Relaxed structures: Pmmn TaNi3(100) on R-3m Sb(0001)

3 cells of TaNi3(100) on 4 of Sb(0001), with [001] along [1-210]; the film is strained by −0.9% and −3.6% in the plane and +1.8% along its normal. The learned potential PET-MAD placed the film on the substrate, for up to three pairs of terminations. DFT then relaxed up to 6 Å on each side of the interface, with the rest of the substrate held and the rest of the film rigid, and the same atoms of each slab alone.

The interface (54 Ni, 32 Sb and 18 Ta atoms), relaxed in r2SCAN+rVV10:
104
Lattice="4.3296 0 0 0 14.9984 0 0 0 40.32" pbc="T T F"
Sb 0.001 0.005 7.347
Sb 2.166 3.755 7.347
Sb 0.001 7.504 7.347
Sb 2.166 11.254 7.347
Sb 2.168 1.255 8.848
Sb 0.003 5.004 8.848
Sb 2.168 8.754 8.848
Sb 0.003 12.503 8.848
Sb 0.005 2.503 11.168
Sb 2.17 6.253 11.168
Sb 0.005 10.002 11.168
Sb 2.17 13.752 11.168
Sb 0 0 12.658
Sb 2.165 3.75 12.658
Sb 0 7.499 12.658
Sb 2.165 11.249 12.658
Sb 2.165 1.25 14.919
Sb 0 5 14.919
Sb 2.165 8.749 14.919
Sb 0 12.499 14.919
Sb 0.018 2.522 16.436
Sb 2.171 6.292 16.507
Sb 0.013 10.01 16.479
Sb 2.115 13.752 16.477
Sb 2.211 3.745 18.437
Sb 4.205 0.061 18.516
Sb 4.251 7.429 18.649
Sb 2.326 11.26 18.657
Sb 1.893 1.374 20.116
Sb 0.102 4.838 20.122
Sb 0.207 12.676 20.134
Sb 2.099 8.738 20.314
Ni 1.395 -0.001 22.351
Ni 1.386 2.568 22.358
Ni 3.58 3.779 22.396
Ni 1.372 5.02 22.361
Ni 1.342 7.558 22.423
Ni 3.568 8.795 22.412
Ni 1.327 10.017 22.406
Ni 1.357 12.577 22.388
Ni 3.562 13.793 22.399
Ta 3.552 1.286 22.476
Ta 3.493 6.287 22.463
Ta 3.464 11.294 22.47
Ni 4.305 0.044 24.518
Ni 2.079 1.292 24.513
Ni 4.305 2.539 24.521
Ta 2.159 3.795 24.515
Ni 4.287 5.064 24.523
Ni 2.054 6.297 24.525
Ni 4.276 7.542 24.525
Ni 4.269 10.052 24.529
Ni 2.042 11.287 24.527
Ni 4.278 12.518 24.527
Ta 2.156 13.791 24.521
Ta 2.141 8.796 24.556
Ni 1.347 0.036 26.66
Ta 3.486 1.294 26.663
Ni 1.35 2.553 26.659
Ni 3.588 3.791 26.669
Ni 1.345 5.032 26.658
Ta 3.477 6.291 26.669
Ni 1.339 7.551 26.667
Ni 3.578 8.791 26.679
Ni 1.338 10.033 26.668
Ta 3.477 11.293 26.672
Ni 1.342 12.555 26.658
Ni 3.587 13.796 26.67
Ni 4.281 0.05 28.812
Ni 2.04 1.294 28.808
Ni 4.281 2.535 28.812
Ta 2.142 3.794 28.805
Ni 4.281 5.05 28.812
Ni 2.04 6.293 28.808
Ni 4.281 7.535 28.812
Ta 2.142 8.793 28.805
Ni 4.281 10.049 28.812
Ni 2.04 11.293 28.808
Ni 4.281 12.534 28.812
Ta 2.142 13.793 28.805
Ni 1.352 0.028 30.934
Ta 3.483 1.294 30.939
Ni 1.352 2.558 30.935
Ni 3.573 3.793 30.949
Ni 1.352 5.027 30.934
Ta 3.483 6.293 30.939
Ni 1.352 7.558 30.935
Ni 3.573 8.793 30.949
Ni 1.352 10.026 30.934
Ta 3.483 11.293 30.939
Ni 1.352 12.557 30.935
Ni 3.573 13.792 30.949
Ni 4.27 0.089 33.037
Ni 2.078 1.294 33.038
Ni 4.27 2.499 33.039
Ta 2.139 3.794 32.994
Ni 4.27 5.089 33.037
Ni 2.078 6.294 33.038
Ni 4.27 7.498 33.039
Ta 2.139 8.794 32.994
Ni 4.27 10.088 33.037
Ni 2.078 11.293 33.038
Ni 4.27 12.498 33.039
Ta 2.139 13.793 32.994

The strained slab of Pmmn TaNi3(100) alone (54 Ni and 18 Ta atoms), relaxed in r2SCAN+rVV10:
72
Lattice="4.3296 0 0 0 14.9984 0 0 0 24" pbc="T T F"
Ta 3.48 1.3 6.724
Ni 1.353 2.61 6.684
Ni 3.534 3.8 6.665
Ni 1.353 4.99 6.685
Ta 3.48 6.3 6.724
Ni 1.353 7.609 6.684
Ni 3.534 8.8 6.665
Ni 1.353 9.989 6.685
Ta 3.48 11.299 6.724
Ni 1.353 12.609 6.684
Ni 3.534 13.799 6.665
Ni 1.353 14.989 6.685
Ni 4.253 0.066 8.79
Ni 2.032 1.3 8.774
Ni 4.253 2.534 8.79
Ta 2.129 3.8 8.783
Ni 4.253 5.066 8.79
Ni 2.032 6.3 8.774
Ni 4.253 7.534 8.79
Ta 2.129 8.8 8.784
Ni 4.253 10.065 8.79
Ni 2.032 11.299 8.774
Ni 4.253 12.534 8.79
Ta 2.129 13.799 8.783
Ni 1.32 0.042 10.915
Ta 3.46 1.3 10.924
Ni 1.32 2.559 10.915
Ni 3.567 3.8 10.927
Ni 1.32 5.041 10.915
Ta 3.46 6.3 10.924
Ni 1.32 7.559 10.915
Ni 3.567 8.8 10.927
Ni 1.32 10.04 10.915
Ta 3.46 11.299 10.924
Ni 1.32 12.558 10.915
Ni 3.567 13.799 10.927
Ni 4.263 0.057 13.066
Ni 2.022 1.301 13.062
Ni 4.262 2.542 13.066
Ta 2.124 3.801 13.06
Ni 4.263 5.057 13.066
Ni 2.022 6.3 13.062
Ni 4.262 7.542 13.066
Ta 2.124 8.8 13.06
Ni 4.263 10.056 13.066
Ni 2.022 11.3 13.062
Ni 4.262 12.541 13.066
Ta 2.124 13.8 13.06
Ni 1.334 0.035 15.189
Ta 3.464 1.301 15.194
Ni 1.334 2.565 15.19
Ni 3.554 3.8 15.203
Ni 1.334 5.034 15.189
Ta 3.464 6.301 15.194
Ni 1.334 7.565 15.19
Ni 3.554 8.8 15.203
Ni 1.334 10.034 15.189
Ta 3.464 11.3 15.194
Ni 1.334 12.564 15.19
Ni 3.554 13.799 15.203
Ta 2.12 3.801 17.249
Ta 2.12 8.801 17.249
Ta 2.12 13.8 17.249
Ni 4.252 0.096 17.292
Ni 2.059 1.301 17.293
Ni 4.252 2.506 17.293
Ni 4.252 5.096 17.292
Ni 2.059 6.301 17.293
Ni 4.252 7.505 17.293
Ni 4.252 10.095 17.292
Ni 2.059 11.3 17.293
Ni 4.252 12.505 17.293
